Relaxed point defects in Na3Se3Br9Bi4Ca12 (Pm-3n)

Each is one defect in a periodic cell, named by the atoms that it adds and removes. Nearby atoms may have rearranged, and its site needn't be the most stable one. Unless it was free, the lattice is the bulk crystal's, which may come from another functional.

Li in place of one Ca atom (Bi8Br18Ca23LiNa6Se6, charge +1), loosely relaxed in r2SCAN:
62
Lattice="12.3734 0 0 0 12.3734 0 0 0 12.3734" pbc="T T T"
Br 3.201 6.229 0.014
Se 6.186 9.318 0.04
Ca 3.251 9.364 0.001
Br 9.145 12.362 0.046
Br 3.132 0.069 0.132
Se 6.108 3.127 0.076
Br 9.342 6.181 0.061
Br 0.024 9.068 0.06
Li 12.025 3.036 2.526
Ca 6.217 3.204 2.965
Br 6.252 6.238 3.036
Ca 0.006 9.447 3.024
Ca 6.196 9.366 2.957
Br 5.996 0.152 3.094
Bi 9.304 3.088 3.083
Bi 2.703 3.295 3.135
Se 0.706 5.28 3.092
Bi 9.323 9.222 3.096
Bi 3.07 9.34 3.104
Br 12.307 12.361 3.144
Ca 2.888 0.046 3.234
Ca 9.298 0.014 3.241
Ca 9.265 6.128 3.158
Ca 3.311 6.348 3.228
Br 6.093 3.053 6.018
Se 3.066 0.067 6.141
Br 9.515 6.171 6.132
Br 0.015 9.248 6.127
Br 6.184 9.43 6.118
Se 9.247 0 6.163
Na 12.336 0.045 6.201
Na 6.16 0.072 6.212
Ca 9.285 2.939 6.173
Na 0.161 6.008 6.192
Br 3.149 6.244 6.232
Ca 3.144 9.494 6.209
Ca 9.234 9.451 6.2
Ca 3.069 2.989 6.274
Br 12.36 3.033 6.353
Ca 2.994 0.038 9.081
Ca 9.31 0.009 9.1
Ca 9.498 6.184 9.203
Br 12.348 12.34 9.2
Br 6.159 0.024 9.29
Bi 3.082 3.12 9.312
Bi 9.218 3.104 9.274
Ca 12.336 3.235 9.327
Se 0.04 6.186 9.292
Ca 2.979 6.226 9.257
Bi 3.091 9.333 9.293
Bi 9.274 9.276 9.281
Br 6.172 6.222 9.372
Ca 12.371 9.109 9.35
Ca 6.16 3.194 9.522
Ca 6.185 9.26 9.476
Br 12.35 3.044 12.286
Na 6.233 6.225 12.336
Na 6.142 0.041 12.362
Ca 9.09 3.022 12.371
Ca 3.164 3.093 12.353
Na 0.152 6.019 12.368
Ca 9.121 9.329 12.364

Li in place of one Ca atom (Bi8Br18Ca23LiNa6Se6, atomic moments summing to 0.6 μB), relaxed in r2SCAN:
62
Lattice="12.3734 0 0 0 12.3734 0 0 0 12.3734" pbc="T T T"
Na 6.188 0.007 0.023
Br 9.194 0.001 0.005
Ca 3.227 3.034 0.017
Se 6.201 3.089 0.048
Ca 9.178 3.051 0.004
Na 6.188 6.17 0.019
Se 6.185 9.276 0.011
Ca 9.122 9.349 0
Br 3.176 12.363 0.002
Li 0.026 3.698 2.703
Ca 6.18 9.189 2.943
Ca 6.178 3.132 2.981
Br 6.142 6.158 3.019
Ca 12.359 9.155 3.04
Br 6.192 0.013 3.098
Bi 2.976 3.075 3.094
Bi 9.403 3.097 3.094
Se 0.003 6.248 3.062
Ca 2.903 6.164 3.142
Ca 9.486 6.188 3.145
Bi 3.099 9.261 3.097
Bi 9.251 9.27 3.098
Br 12.356 12.155 3.188
Ca 2.949 12.366 3.251
Ca 9.372 12.365 3.252
Br 6.19 3.004 6.146
Na 6.184 0.009 6.178
Se 9.276 0 6.188
Na 12.368 0.044 6.161
Ca 3.116 2.934 6.192
Ca 9.294 2.936 6.199
Na 0.012 6.13 6.152
Br 3.01 6.181 6.188
Br 9.382 6.188 6.186
Br 12.369 9.267 6.204
Ca 3.147 9.439 6.197
Br 6.182 9.366 6.192
Ca 9.231 9.446 6.195
Se 3.091 12.366 6.186
Br 0.004 3.088 6.34
Ca 9.336 0.002 9.115
Ca 3.024 12.365 9.113
Ca 2.928 6.186 9.215
Ca 9.445 6.192 9.212
Br 0 12.348 9.201
Br 6.187 -0.001 9.289
Bi 3.115 3.087 9.297
Bi 9.269 3.097 9.294
Ca 0.002 3.269 9.35
Se 0.001 6.206 9.278
Ca 12.37 9.134 9.331
Bi 3.095 9.274 9.286
Bi 9.271 9.283 9.283
Br 6.182 6.179 9.378
Ca 6.195 3.141 9.489
Ca 6.185 9.211 9.454
Br 12.372 3.235 12.34
Na 0.005 6.216 12.357
Br 3.098 6.19 12.368
Br 9.277 6.2 12.369
Br 12.368 9.221 12.36
Ca 3.255 9.342 12.371

Li in place of one Ca atom (Bi16Br36Ca47LiNa12Se12, charge -1), relaxed in r2SCAN:
124
Lattice="12.3734 12.3734 0 12.3734 0 -12.3734 0 12.3734 -12.3734" pbc="T T T"
Ca 18.452 15.516 -21.799
Bi 15.286 15.459 -21.655
Br 18.548 18.55 -21.742
Bi 21.644 21.635 -21.655
Br 12.377 12.093 -21.556
Ca 9.416 12.377 -21.498
Ca 15.332 12.376 -21.499
Ca 9.231 9.439 -18.567
Ca 15.522 9.439 -18.569
Na 6.223 12.374 -18.563
Se 9.293 12.362 -18.555
Na 12.375 12.434 -18.601
Se 15.458 12.361 -18.556
Na 18.529 12.371 -18.564
Ca 9.299 15.303 -18.575
Ca 15.454 15.3 -18.574
Br 18.535 15.368 -18.559
Na 12.383 18.499 -18.619
Br 15.379 18.572 -18.552
Br 21.75 18.553 -18.557
Br 18.565 21.741 -18.551
Br 12.377 9.26 -18.544
Br 12.376 15.466 -18.376
Ca 9.342 12.378 -15.63
Br 12.375 12.351 -15.554
Ca 15.406 12.378 -15.631
Ca 9.448 6.184 -15.528
Se 12.378 6.203 -15.485
Ca 15.309 6.182 -15.527
Bi 9.279 9.28 -15.469
Bi 15.476 9.279 -15.47
Br 6.183 12.366 -15.463
Br 18.567 12.366 -15.464
Bi 9.267 15.464 -15.456
Bi 15.484 15.463 -15.456
Bi 21.656 15.464 -15.466
Ca 15.306 18.548 -15.526
Ca 9.451 18.55 -15.526
Se 12.378 18.561 -15.454
Bi 15.47 21.647 -15.466
Ca 12.377 3.269 -15.406
Ca 12.377 9.133 -15.423
Ca 12.376 15.621 -15.387
Br 18.567 18.562 -15.375
Ca 12.377 21.483 -15.41
Ca 6.188 9.22 -15.308
Ca 18.568 9.219 -15.309
Ca 6.18 15.523 -15.296
Ca 18.569 15.523 -15.296
Br 12.376 3.246 -12.444
Na 6.212 6.179 -12.368
Br 9.29 6.205 -12.394
Na 12.381 6.214 -12.371
Br 15.471 6.204 -12.395
Br 12.379 9.228 -12.396
Ca 3.253 9.328 -12.368
Se 6.188 9.277 -12.379
Ca 9.121 9.341 -12.37
Ca 15.634 9.337 -12.37
Se 18.569 9.276 -12.379
Ca 21.502 9.33 -12.369
Br 3.164 12.352 -12.397
Na 6.16 12.374 -12.363
Br 9.172 12.372 -12.37
Br 15.578 12.37 -12.371
Na 18.59 12.375 -12.364
Br 21.585 12.354 -12.397
Ca 3.183 15.404 -12.351
Ca 9.084 15.404 -12.363
Ca 15.667 15.403 -12.364
Se 6.146 15.459 -12.363
Se 18.606 15.463 -12.363
Na 6.181 18.542 -12.365
Na 12.381 18.535 -12.368
Br 9.278 18.551 -12.371
Br 15.481 18.552 -12.372
Br 12.379 21.535 -12.38
Ca 21.567 15.405 -12.349
Br 12.376 15.539 -12.346
Li 12.374 3.698 -9.623
Ca 6.301 3.145 -9.426
Br 6.205 6.177 -9.371
Ca 6.192 9.213 -9.442
Ca 12.379 9.158 -9.353
Ca 18.564 9.213 -9.442
Bi 9.465 3.085 -9.28
Se 12.381 6.283 -9.318
Bi 3.111 9.261 -9.281
Bi 9.279 9.276 -9.281
Bi 15.48 9.279 -9.281
Br 6.166 12.37 -9.278
Br 18.588 12.37 -9.278
Bi 9.237 15.461 -9.277
Bi 15.516 15.46 -9.277
Ca 12.377 15.605 -9.33
Se 12.38 18.525 -9.275
Ca 12.378 21.469 -9.333
Ca 9.504 6.162 -9.227
Ca 15.264 6.166 -9.229
Br 12.376 12.39 -9.181
Ca 9.44 18.546 -9.217
Ca 15.321 18.546 -9.22
Ca 9.317 12.371 -9.114
Ca 15.434 12.372 -9.115
Br 6.217 2.997 -6.186
Br 3.015 6.181 -6.184
Br 9.384 6.198 -6.179
Br 12.378 9.278 -6.179
Br 6.19 9.367 -6.178
Ca 9.226 9.429 -6.192
Ca 15.528 9.429 -6.192
Se 9.269 12.365 -6.18
Na 12.375 12.358 -6.181
Se 15.482 12.364 -6.181
Ca 9.201 15.3 -6.188
Ca 15.551 15.299 -6.187
Br 12.376 15.452 -6.201
Na 12.388 18.546 -6.192
Ca 9.343 12.373 -3.249
Br 12.375 12.361 -3.184
Ca 15.407 12.373 -3.249
Bi 3.095 3.09 -3.094
Bi 9.286 9.274 -3.093
Br 6.188 6.188 -3.001
